Relaxed structures: F-43m Li2AgSb(110) on P42/mnm SnO2(100)

1 cell of Li2AgSb(110) on 2 of SnO2(100), with [1-10] along [010]; the film is strained by +2.1% and −2.6% in the plane and +1.1% along its normal. The learned potential PET-MAD placed the film on the substrate, for up to three pairs of terminations. DFT then relaxed up to 6 Å on each side of the interface, with the rest of the substrate held and the rest of the film rigid, and the same atoms of each slab alone.

The strained slab of F-43m Li2AgSb(110) alone (10 Ag, 20 Li and 10 Sb atoms), relaxed in r2SCAN+rVV10:
40
Lattice="0 4.7519 0 -6.4097 0 0 0 0 34.56" pbc="T T F"
Sb -0.048 1.274 6.559
Li -1.438 3.651 6.65
Li -3.353 1.277 6.866
Ag -5.073 3.651 6.976
Li -4.955 1.272 9.027
Ag -1.56 1.267 9.014
Sb -3.196 3.644 9.013
Li -0.119 3.634 9.18
Li -3.238 1.252 11.404
Sb -0.033 1.252 11.404
Ag -4.84 3.628 11.404
Li -1.635 3.628 11.404
Li -4.84 1.252 13.756
Ag -1.635 1.252 13.756
Sb -3.238 3.628 13.756
Li -0.033 3.628 13.756
Li -3.238 1.252 16.108
Sb -0.033 1.252 16.108
Ag -4.84 3.628 16.108
Li -1.635 3.628 16.108
Li -4.84 1.252 18.459
Ag -1.635 1.252 18.459
Sb -3.238 3.628 18.459
Li -0.033 3.628 18.459
Li -3.238 1.252 20.811
Sb -0.033 1.252 20.811
Ag -4.84 3.628 20.811
Li -1.635 3.628 20.811
Li -4.84 1.252 23.163
Ag -1.635 1.252 23.163
Sb -3.238 3.628 23.163
Li -0.033 3.628 23.163
Li -3.334 1.246 25.396
Ag -4.772 3.626 25.543
Li -1.749 3.625 25.536
Sb -6.402 1.251 25.555
Ag -1.866 1.255 27.594
Li -0.151 3.631 27.699
Li -4.642 1.254 27.926
Sb -3.257 3.631 28.001
